Relaxed structures from a DFT study of the reaction N-H* + AlEt3 → N-AlEt2* + C2H6 (first ligand exchange) on AlN(10-10), with one NH2 on each top Al and one H on each top N

They can include metastable forms and reference structures, such as a clean host or a free molecule. Learned potentials proposed many of the starting structures, and made any amorphous part.

A slab (Al49C4H45N60), relaxed in r2SCAN+rVV10 with the first 72 atoms held:
158
Lattice="10.556 0 0 -4.6852 8.7729 0 0 0 32.5" pbc="T T F"
H 1.182 0.505 6
H 3.919 1.971 6
H 6.657 3.428 6
H -1.161 4.895 6
H 1.577 6.352 6
H 4.315 7.818 6
H 2.739 0.37 6.476
H 5.476 1.83 6.475
H 8.215 3.294 6.476
H 0.396 4.754 6.476
H 3.135 6.218 6.476
H 5.872 7.679 6.476
N 1.778 0.233 6.77
N 4.515 1.695 6.77
N 7.253 3.156 6.771
N -0.566 4.62 6.77
N 2.173 6.081 6.771
N 4.91 7.544 6.77
H 8.093 1.277 7.665
H 0.274 2.738 7.665
H 3.012 4.201 7.665
H 5.75 5.662 7.665
H -2.068 7.125 7.665
H 0.67 8.586 7.665
Al 1.391 0.721 8.49
Al 4.128 2.183 8.49
Al 6.866 3.645 8.49
Al -0.952 5.107 8.49
Al 1.786 6.569 8.49
Al 4.524 8.031 8.49
N 8.298 0.921 8.607
N 0.48 2.384 8.607
N 3.218 3.846 8.607
N 5.956 5.308 8.607
N -1.863 6.77 8.607
N 0.875 8.232 8.607
N 3.023 0.95 9.423
N 5.761 2.412 9.423
N -2.057 3.875 9.423
N 0.681 5.337 9.423
N 3.418 6.799 9.423
N -4.4 8.261 9.423
Al 6.633 0.752 9.457
Al 9.371 2.214 9.457
Al 1.553 3.676 9.457
Al 4.29 5.138 9.457
Al 7.028 6.6 9.457
Al -0.79 8.062 9.457
Al 0.003 0.001 11.213
N 6.924 0.212 11.232
Al 2.741 1.463 11.213
N -0.894 1.674 11.232
Al 5.479 2.925 11.213
N 1.843 3.136 11.232
Al -2.339 4.387 11.213
N 4.581 4.598 11.232
Al 0.398 5.849 11.213
N -3.237 6.06 11.232
Al 3.136 7.311 11.213
N -0.499 7.522 11.232
Al 5.278 0.001 12.131
N 1.648 0.213 12.116
Al 8.016 1.463 12.131
N 4.386 1.676 12.116
Al 0.198 2.925 12.131
N 7.124 3.138 12.116
Al 2.936 4.387 12.131
N -0.694 4.6 12.116
Al 5.673 5.849 12.131
N 2.043 6.062 12.116
Al -2.145 7.311 12.131
N 4.781 7.524 12.116
Al 1.369 0.731 13.907
N 8.295 0.944 13.919
Al 4.105 2.192 13.904
N 0.478 2.405 13.919
Al 6.845 3.656 13.903
N 3.213 3.868 13.919
Al -0.971 5.121 13.905
N 5.952 5.331 13.919
Al 1.765 6.58 13.908
N -1.865 6.795 13.919
Al 4.502 8.043 13.907
N 0.872 8.253 13.92
Al 6.649 0.727 14.82
N 3.013 0.942 14.805
Al -1.167 2.194 14.816
N 5.753 2.401 14.796
Al 1.568 3.656 14.823
N -2.062 3.867 14.797
Al 4.305 5.118 14.819
N 0.674 5.33 14.808
Al -3.51 6.584 14.819
N 3.412 6.793 14.811
Al -0.771 8.042 14.829
N 6.144 8.255 14.812
Al -0.01 0.02 16.591
N 6.942 0.212 16.612
Al 2.727 1.483 16.582
N -0.892 1.678 16.612
Al 5.453 2.945 16.565
N 1.844 3.14 16.611
Al -2.354 4.417 16.566
N 4.582 4.605 16.605
Al 0.385 5.872 16.588
N -3.226 6.074 16.603
Al 3.12 7.321 16.591
N -0.485 7.53 16.616
N 1.654 0.191 17.436
N 4.393 1.654 17.414
N 7.123 3.125 17.4
N -0.694 4.575 17.428
N 2.048 6.036 17.444
Al 8.014 1.473 17.493
Al 0.216 2.915 17.545
Al 5.703 5.817 17.535
Al -2.118 7.3 17.548
N 4.788 7.5 17.453
Al 2.954 4.368 17.552
Al 0.625 8.76 17.578
H 6.879 3.519 18.324
H 1.453 0.537 18.383
H 4.197 1.991 18.365
H -0.909 4.937 18.367
H 1.85 6.411 18.383
H 4.63 7.742 18.435
N 6.139 5.251 19.211
N 8.277 1.203 19.349
N 0.548 2.389 19.267
N 3.304 3.835 19.261
N -1.756 6.782 19.264
N 1.006 8.374 19.297
H 7.085 5.466 19.512
H 9.267 1.061 19.563
H 1.516 2.502 19.558
H 4.264 3.879 19.582
H -0.799 6.925 19.572
H 8.064 2.094 19.802
H 0.184 8.526 19.881
H -0.017 2.713 20.043
H 2.731 4.159 20.03
H 5.53 5.397 20.004
H 3.785 6.481 20.04
H -2.357 7.046 20.034
Al 2.441 8.727 20.401
H 5.656 8.13 20.535
C 3.674 7.224 20.842
H 6.287 2.956 20.93
H 4.829 1.997 21.072
C 5.053 7.685 21.338
C 5.746 2.276 21.601
H 3.178 6.665 21.649
H 5.664 6.882 21.768
C 6.578 1.039 21.971
H 4.96 8.454 22.112
H 5.444 2.878 22.466
H 7.454 1.352 22.556
H 5.997 0.416 22.665

A slab (Al49C4H45N60), relaxed in r2SCAN+rVV10 with the first 72 atoms held:
158
Lattice="10.556 0 0 -4.6852 8.7729 0 0 0 32.5" pbc="T T F"
H 1.182 0.505 6
H 3.919 1.971 6
H 6.657 3.428 6
H -1.161 4.895 6
H 1.577 6.352 6
H 4.315 7.818 6
H 2.739 0.37 6.476
H 5.476 1.83 6.475
H 8.215 3.294 6.476
H 0.396 4.754 6.476
H 3.135 6.218 6.476
H 5.872 7.679 6.476
N 1.778 0.233 6.77
N 4.515 1.695 6.77
N 7.253 3.156 6.771
N -0.566 4.62 6.77
N 2.173 6.081 6.771
N 4.91 7.544 6.77
H 8.093 1.277 7.665
H 0.274 2.738 7.665
H 3.012 4.201 7.665
H 5.75 5.662 7.665
H -2.068 7.125 7.665
H 0.67 8.586 7.665
Al 1.391 0.721 8.49
Al 4.128 2.183 8.49
Al 6.866 3.645 8.49
Al -0.952 5.107 8.49
Al 1.786 6.569 8.49
Al 4.524 8.031 8.49
N 8.298 0.921 8.607
N 0.48 2.384 8.607
N 3.218 3.846 8.607
N 5.956 5.308 8.607
N -1.863 6.77 8.607
N 0.875 8.232 8.607
N 3.023 0.95 9.423
N 5.761 2.412 9.423
N -2.057 3.875 9.423
N 0.681 5.337 9.423
N 3.418 6.799 9.423
N -4.4 8.261 9.423
Al 6.633 0.752 9.457
Al 9.371 2.214 9.457
Al 1.553 3.676 9.457
Al 4.29 5.138 9.457
Al 7.028 6.6 9.457
Al -0.79 8.062 9.457
Al 0.003 0.001 11.213
N 6.924 0.212 11.232
Al 2.741 1.463 11.213
N -0.894 1.674 11.232
Al 5.479 2.925 11.213
N 1.843 3.136 11.232
Al -2.339 4.387 11.213
N 4.581 4.598 11.232
Al 0.398 5.849 11.213
N -3.237 6.06 11.232
Al 3.136 7.311 11.213
N -0.499 7.522 11.232
Al 5.278 0.001 12.131
N 1.648 0.213 12.116
Al 8.016 1.463 12.131
N 4.386 1.676 12.116
Al 0.198 2.925 12.131
N 7.124 3.138 12.116
Al 2.936 4.387 12.131
N -0.694 4.6 12.116
Al 5.673 5.849 12.131
N 2.043 6.062 12.116
Al -2.145 7.311 12.131
N 4.781 7.524 12.116
Al 1.367 0.732 13.905
N 8.294 0.942 13.92
Al 4.109 2.195 13.904
N 0.472 2.406 13.919
Al 6.85 3.658 13.904
N 3.212 3.868 13.919
Al -0.971 5.118 13.907
N 5.951 5.33 13.919
Al 1.766 6.582 13.907
N -1.868 6.79 13.919
Al 4.504 8.043 13.908
N 0.87 8.254 13.919
Al 6.651 0.728 14.82
N 3.016 0.941 14.797
Al 9.383 2.19 14.829
N 5.759 2.404 14.796
Al 1.563 3.656 14.819
N -2.061 3.869 14.805
Al 4.305 5.118 14.819
N 0.676 5.335 14.812
Al -3.514 6.579 14.824
N 3.411 6.792 14.811
Al -0.777 8.04 14.816
N -4.406 8.255 14.808
Al -0.011 0.023 16.587
N 6.916 0.199 16.612
Al 2.721 1.49 16.567
N 9.65 1.668 16.617
Al 5.473 2.956 16.566
N 1.829 3.136 16.603
Al -2.351 4.409 16.582
N 4.578 4.603 16.605
Al 0.387 5.869 16.59
N -3.239 6.064 16.612
Al 3.134 7.329 16.59
N -0.501 7.525 16.612
N 1.667 0.198 17.43
N 4.395 1.668 17.4
N 7.136 3.119 17.415
N -0.68 4.582 17.434
N 4.798 7.505 17.443
Al 5.271 0.009 17.492
Al 0.192 2.898 17.548
Al 2.947 4.345 17.535
N 2.058 6.042 17.453
Al -2.144 7.29 17.546
Al 8.011 1.429 17.579
Al 5.679 5.824 17.552
H 4.2 2.091 18.323
H 1.488 0.577 18.369
H 6.968 3.465 18.368
H -0.86 4.946 18.378
H 1.944 6.307 18.435
H 4.595 7.879 18.382
N 3.175 3.668 19.211
N 8.12 0.896 19.298
N 0.419 2.315 19.266
N 5.925 5.248 19.264
N -1.891 6.708 19.263
N 0.663 8.411 19.347
H 2.464 3.01 19.517
H -0.22 1.589 19.574
H 5.377 4.459 19.586
H -2.543 5.983 19.554
H 0.246 7.502 19.559
H 4.717 0.3 19.8
H 8.458 1.661 19.879
H 0.525 2.964 20.036
H 3.405 4.254 20.002
H 5.952 5.908 20.031
H -1.804 7.341 20.046
H 3.461 6.313 20.058
Al 2.338 8.68 20.403
H 1.044 5.675 20.515
H 5.06 2.316 20.859
C 2.895 6.818 20.852
H 6.668 2.966 21.108
C 1.737 5.927 21.33
C 5.886 2.363 21.582
H 3.622 6.918 21.671
H 2.058 4.973 21.762
C 6.407 0.97 21.963
H 1.138 6.431 22.095
H 5.512 2.942 22.435
H 5.624 0.428 22.512
H 7.222 1.081 22.692

A slab (Al49C4H45N60), relaxed in r2SCAN+rVV10 with the first 72 atoms held:
158
Lattice="10.556 0 0 -4.6852 8.7729 0 0 0 32.5" pbc="T T F"
H 1.182 0.505 6
H 3.919 1.971 6
H 6.657 3.428 6
H -1.161 4.895 6
H 1.577 6.352 6
H 4.315 7.818 6
H 2.739 0.37 6.476
H 5.476 1.83 6.475
H 8.215 3.294 6.476
H 0.396 4.754 6.476
H 3.135 6.218 6.476
H 5.872 7.679 6.476
N 1.778 0.233 6.77
N 4.515 1.695 6.77
N 7.253 3.156 6.771
N -0.566 4.62 6.77
N 2.173 6.081 6.771
N 4.91 7.544 6.77
H 8.093 1.277 7.665
H 0.274 2.738 7.665
H 3.012 4.201 7.665
H 5.75 5.662 7.665
H -2.068 7.125 7.665
H 0.67 8.586 7.665
Al 1.391 0.721 8.49
Al 4.128 2.183 8.49
Al 6.866 3.645 8.49
Al -0.952 5.107 8.49
Al 1.786 6.569 8.49
Al 4.524 8.031 8.49
N 8.298 0.921 8.607
N 0.48 2.384 8.607
N 3.218 3.846 8.607
N 5.956 5.308 8.607
N -1.863 6.77 8.607
N 0.875 8.232 8.607
N 3.023 0.95 9.423
N 5.761 2.412 9.423
N -2.057 3.875 9.423
N 0.681 5.337 9.423
N 3.418 6.799 9.423
N -4.4 8.261 9.423
Al 6.633 0.752 9.457
Al 9.371 2.214 9.457
Al 1.553 3.676 9.457
Al 4.29 5.138 9.457
Al 7.028 6.6 9.457
Al -0.79 8.062 9.457
Al 0.003 0.001 11.213
N 6.924 0.212 11.232
Al 2.741 1.463 11.213
N -0.894 1.674 11.232
Al 5.479 2.925 11.213
N 1.843 3.136 11.232
Al -2.339 4.387 11.213
N 4.581 4.598 11.232
Al 0.398 5.849 11.213
N -3.237 6.06 11.232
Al 3.136 7.311 11.213
N -0.499 7.522 11.232
Al 5.278 0.001 12.131
N 1.648 0.213 12.116
Al 8.016 1.463 12.131
N 4.386 1.676 12.116
Al 0.198 2.925 12.131
N 7.124 3.138 12.116
Al 2.936 4.387 12.131
N -0.694 4.6 12.116
Al 5.673 5.849 12.131
N 2.043 6.062 12.116
Al -2.145 7.311 12.131
N 4.781 7.524 12.116
Al 1.369 0.73 13.907
N 8.295 0.944 13.919
Al 4.104 2.191 13.904
N 0.478 2.405 13.919
Al 6.845 3.656 13.903
N 3.213 3.868 13.919
Al -0.97 5.121 13.905
N 5.952 5.331 13.919
Al 1.765 6.58 13.908
N -1.865 6.795 13.92
Al 4.501 8.043 13.907
N 0.872 8.253 13.92
Al 6.649 0.727 14.82
N 3.013 0.941 14.805
Al -1.166 2.194 14.815
N 5.753 2.401 14.795
Al 1.569 3.656 14.824
N -2.062 3.867 14.797
Al 4.305 5.119 14.819
N 0.674 5.33 14.809
Al -3.511 6.584 14.819
N 3.412 6.793 14.812
Al -0.771 8.042 14.83
N 6.144 8.255 14.813
Al -0.011 0.019 16.591
N 6.943 0.213 16.612
Al 2.727 1.482 16.582
N -0.891 1.679 16.611
Al 5.451 2.945 16.563
N 1.845 3.14 16.612
Al -2.354 4.418 16.566
N 4.58 4.605 16.605
Al 0.385 5.871 16.588
N -3.228 6.074 16.604
Al 3.12 7.321 16.592
N -0.485 7.53 16.617
N 1.654 0.191 17.435
N 4.393 1.654 17.412
N 7.121 3.127 17.396
N -0.695 4.575 17.429
N 2.048 6.036 17.446
Al 8.015 1.477 17.489
Al 0.216 2.915 17.545
Al 5.702 5.814 17.537
Al -2.118 7.3 17.549
N 4.788 7.498 17.456
Al 2.954 4.367 17.554
Al 0.626 8.761 17.579
H 6.877 3.515 18.323
H 1.454 0.538 18.382
H 4.195 1.994 18.362
H -0.909 4.936 18.368
H 1.848 6.413 18.384
H 4.628 7.744 18.437
N 6.125 5.238 19.218
N 8.285 1.226 19.345
N 0.555 2.391 19.266
N 3.313 3.832 19.261
N -1.761 6.78 19.265
N 1.009 8.375 19.298
H 7.071 5.455 19.519
H 9.273 1.066 19.555
H 1.524 2.496 19.557
H 4.275 3.9 19.576
H -0.806 6.922 19.578
H 8.09 2.122 19.793
H 0.185 8.529 19.879
H -0.009 2.702 20.047
H 2.734 4.14 20.032
H 5.515 5.425 20.002
H -2.366 7.044 20.033
H 3.725 6.506 20.108
Al 7.116 0.005 20.404
H 5.669 8.109 20.398
C 3.68 7.292 20.876
C 5.1 7.738 21.261
H 6.069 2.06 21.473
H 3.227 6.785 21.74
H 5.71 6.941 21.704
C 6.539 1.164 21.91
H 5.082 8.556 21.987
H 8.472 2.086 22.392
H 5.725 0.682 22.469
C 7.628 1.6 22.898
H 8.044 0.742 23.433
H 7.272 2.306 23.655

A slab (Al49C4H45N60), relaxed in r2SCAN+rVV10 with the first 72 atoms held:
158
Lattice="10.556 0 0 -4.6852 8.7729 0 0 0 32.5" pbc="T T F"
H 1.182 0.505 6
H 3.92 1.971 6
H 6.657 3.428 6
H -1.161 4.895 6
H 1.577 6.352 6
H 4.315 7.818 6
H 2.739 0.37 6.476
H 5.476 1.83 6.475
H 8.215 3.294 6.476
H 0.396 4.754 6.476
H 3.135 6.218 6.476
H 5.872 7.679 6.476
N 1.778 0.233 6.77
N 4.515 1.695 6.77
N 7.253 3.156 6.77
N -0.566 4.62 6.77
N 2.173 6.081 6.771
N 4.91 7.544 6.77
H 8.093 1.277 7.665
H 0.274 2.738 7.665
H 3.012 4.201 7.665
H 5.75 5.662 7.665
H -2.068 7.125 7.665
H 0.67 8.586 7.665
Al 1.391 0.721 8.49
Al 4.128 2.183 8.49
Al 6.866 3.645 8.49
Al -0.952 5.107 8.49
Al 1.786 6.569 8.49
Al 4.524 8.031 8.49
N 8.298 0.921 8.608
N 0.48 2.384 8.607
N 3.218 3.846 8.607
N 5.956 5.308 8.607
N -1.863 6.77 8.607
N 0.875 8.232 8.607
N 3.023 0.95 9.423
N 5.761 2.412 9.423
N -2.057 3.875 9.423
N 0.681 5.337 9.423
N 3.418 6.799 9.423
N -4.4 8.261 9.423
Al 6.633 0.752 9.457
Al 9.371 2.214 9.457
Al 1.553 3.676 9.457
Al 4.29 5.138 9.457
Al 7.028 6.6 9.457
Al -0.79 8.062 9.457
Al 0.003 0.001 11.213
N 6.924 0.212 11.232
Al 2.741 1.463 11.213
N -0.894 1.674 11.232
Al 5.479 2.925 11.213
N 1.844 3.136 11.232
Al -2.339 4.387 11.213
N 4.581 4.598 11.232
Al 0.398 5.849 11.213
N -3.237 6.06 11.232
Al 3.136 7.311 11.213
N -0.499 7.522 11.232
Al 5.278 0.001 12.131
N 1.648 0.214 12.116
Al 8.016 1.463 12.131
N 4.386 1.676 12.116
Al 0.198 2.925 12.131
N 7.124 3.138 12.116
Al 2.936 4.387 12.131
N -0.694 4.6 12.116
Al 5.673 5.849 12.131
N 2.043 6.062 12.116
Al -2.145 7.311 12.131
N 4.781 7.524 12.116
Al 1.369 0.731 13.904
N 8.293 0.942 13.916
Al 4.108 2.193 13.901
N 0.478 2.408 13.92
Al 6.845 3.658 13.904
N 3.214 3.869 13.92
Al -0.964 5.123 13.91
N 5.949 5.331 13.921
Al 1.765 6.578 13.914
N -1.865 6.792 13.917
Al 4.495 8.038 13.909
N 0.873 8.252 13.92
Al 6.654 0.725 14.82
N 3.02 0.94 14.796
Al -1.173 2.195 14.811
N 5.755 2.401 14.797
Al 1.568 3.662 14.823
N -2.06 3.871 14.796
Al 4.3 5.123 14.822
N 0.677 5.335 14.83
Al -3.511 6.583 14.816
N 3.404 6.794 14.828
Al -0.772 8.034 14.82
N 6.143 8.251 14.795
Al 10.535 0.025 16.564
N 6.934 0.206 16.615
Al 2.726 1.493 16.565
N 9.646 1.675 16.597
Al 5.454 2.952 16.564
N 1.845 3.152 16.612
Al -2.349 4.419 16.565
N 4.577 4.61 16.609
Al 0.433 5.863 16.635
N -3.22 6.074 16.605
Al 3.097 7.294 16.63
N -0.486 7.509 16.611
N 1.649 0.202 17.38
N 4.399 1.645 17.412
N 7.12 3.142 17.39
N -0.688 4.566 17.438
N 4.793 7.504 17.431
Al 8.007 1.48 17.525
Al 0.212 2.878 17.531
Al 2.941 4.392 17.55
Al 5.703 5.825 17.529
Al -2.134 7.33 17.528
Al 0.603 8.758 17.493
N 2.042 6.062 17.594
H 1.425 0.605 18.306
H 4.162 2.017 18.344
H 6.896 3.512 18.326
H -0.844 4.835 18.41
H 4.658 7.775 18.407
N 0.569 2.243 19.198
N 3.373 3.78 19.222
N 6.098 5.285 19.235
N 8.061 1.251 19.331
N -1.899 7.157 19.325
N 0.925 8.253 19.275
H 4.332 3.923 19.521
H 6.989 5.661 19.549
Al 1.843 6.533 19.483
H 6.218 0.199 19.683
H 1.413 2.516 19.679
H 0.029 8.228 19.764
H 8.549 0.541 19.855
H -0.168 2.081 19.869
H 7.976 2.068 19.922
H -1.404 6.454 19.854
H -2.56 7.605 19.947
H 2.791 3.915 20.035
H 5.44 5.469 19.981
H -0.147 4.851 20.188
H 4.318 7.4 20.254
C 0.618 5.462 20.685
C 3.412 6.941 20.669
H 3.762 5.968 21.04
H 0.058 6.27 21.182
H 1.578 3.633 21.45
H 7.361 0.011 21.612
C 1.213 4.598 21.81
C 2.953 7.763 21.887
H 2.051 5.089 22.31
H 2.072 7.322 22.36
H 0.473 4.364 22.581
H 3.724 7.838 22.661

A slab (Al49C4H45N60), relaxed in r2SCAN+rVV10 with the first 72 atoms held:
158
Lattice="10.556 0 0 -4.6852 8.7729 0 0 0 32.5" pbc="T T F"
H 1.182 0.505 6
H 3.92 1.971 6
H 6.657 3.428 6
H -1.161 4.895 6
H 1.577 6.352 6
H 4.315 7.818 6
H 2.739 0.37 6.476
H 5.476 1.83 6.475
H 8.215 3.294 6.476
H 0.396 4.754 6.476
H 3.135 6.218 6.476
H 5.872 7.679 6.476
N 1.778 0.233 6.77
N 4.515 1.695 6.77
N 7.253 3.156 6.77
N -0.566 4.62 6.77
N 2.173 6.081 6.771
N 4.91 7.544 6.77
H 8.093 1.277 7.665
H 0.274 2.738 7.665
H 3.012 4.201 7.665
H 5.75 5.662 7.665
H -2.068 7.125 7.665
H 0.67 8.586 7.665
Al 1.391 0.721 8.49
Al 4.128 2.183 8.49
Al 6.866 3.645 8.49
Al -0.952 5.107 8.49
Al 1.786 6.569 8.49
Al 4.524 8.031 8.49
N 8.298 0.921 8.608
N 0.48 2.384 8.607
N 3.218 3.846 8.607
N 5.956 5.308 8.607
N -1.863 6.77 8.607
N 0.875 8.232 8.607
N 3.023 0.95 9.423
N 5.761 2.412 9.423
N -2.057 3.875 9.423
N 0.681 5.337 9.423
N 3.418 6.799 9.423
N -4.4 8.261 9.423
Al 6.633 0.752 9.457
Al 9.371 2.214 9.457
Al 1.553 3.676 9.457
Al 4.29 5.138 9.457
Al 7.028 6.6 9.457
Al -0.79 8.062 9.457
Al 0.003 0.001 11.213
N 6.924 0.212 11.232
Al 2.741 1.463 11.213
N -0.894 1.674 11.232
Al 5.479 2.925 11.213
N 1.844 3.136 11.232
Al -2.339 4.387 11.213
N 4.581 4.598 11.232
Al 0.398 5.849 11.213
N -3.237 6.06 11.232
Al 3.136 7.311 11.213
N -0.499 7.522 11.232
Al 5.278 0.001 12.131
N 1.648 0.214 12.116
Al 8.016 1.463 12.131
N 4.386 1.676 12.116
Al 0.198 2.925 12.131
N 7.124 3.138 12.116
Al 2.936 4.387 12.131
N -0.694 4.6 12.116
Al 5.673 5.849 12.131
N 2.043 6.062 12.116
Al -2.145 7.311 12.131
N 4.781 7.524 12.116
Al 1.37 0.732 13.908
N 8.294 0.944 13.918
Al 4.107 2.196 13.905
N 0.475 2.405 13.921
Al 6.847 3.657 13.907
N 3.212 3.868 13.92
Al -0.974 5.117 13.906
N 5.953 5.331 13.92
Al 1.766 6.58 13.905
N -1.866 6.792 13.919
Al 4.504 8.044 13.904
N 0.869 8.252 13.919
Al 6.649 0.735 14.815
N 3.021 0.943 14.809
Al 9.383 2.192 14.829
N 5.751 2.405 14.802
Al 1.568 3.651 14.822
N -2.062 3.871 14.807
Al 4.308 5.117 14.821
N 0.673 5.329 14.809
Al -3.511 6.581 14.825
N 3.412 6.792 14.8
Al -0.776 8.039 14.818
N -4.407 8.254 14.803
Al 10.541 0.023 16.58
N 6.92 0.217 16.597
Al 2.724 1.479 16.584
N 9.658 1.673 16.613
Al 5.477 2.948 16.582
N 1.846 3.13 16.613
Al 8.194 4.405 16.586
N 4.584 4.595 16.607
Al 0.381 5.87 16.578
N -3.226 6.071 16.615
Al 3.134 7.349 16.57
N -0.502 7.522 16.617
N 1.649 0.203 17.426
N 4.398 1.651 17.446
N 7.137 3.107 17.416
N -0.686 4.585 17.435
N 2.063 6.045 17.401
N 4.794 7.495 17.419
Al 0.208 2.89 17.548
Al 2.947 4.359 17.527
Al 0.615 8.755 17.501
Al 8.033 1.44 17.585
Al 5.692 5.822 17.55
Al -2.147 7.315 17.554
H 1.43 0.603 18.353
H 4.277 1.974 18.409
H 6.937 3.502 18.351
H -0.842 4.832 18.413
H 1.948 6.266 18.388
H 4.57 7.836 18.363
N 6.047 5.259 19.229
N 8.151 0.912 19.296
N 0.467 2.349 19.268
N 3.015 4.04 19.307
N 0.833 8.365 19.337
N -1.91 7.122 19.355
H 1.172 7.42 19.503
H 9.058 0.733 19.707
H -0.12 8.302 19.714
H -0.359 2.204 19.835
H 1.114 2.923 19.796
H 3.152 3.155 19.774
H 5.352 4.854 19.838
H 6.748 5.725 19.785
H -1.547 6.33 19.866
H 3.261 4.759 19.974
H -2.553 7.602 19.973
H 5.456 2.85 20.217
H 3.341 6.713 20.335
Al 6.77 0.636 20.485
H 3.632 1.211 20.849
C 5.612 2.151 21.049
H 4.607 7.532 21.199
C 3.622 7.076 21.334
C 4.251 1.709 21.61
H 6.135 2.749 21.807
C 2.604 8.085 21.88
H 3.647 2.534 22.007
H 3.767 6.19 21.967
H 1.706 7.548 22.219
H 4.364 0.985 22.422
H 3.008 8.549 22.786
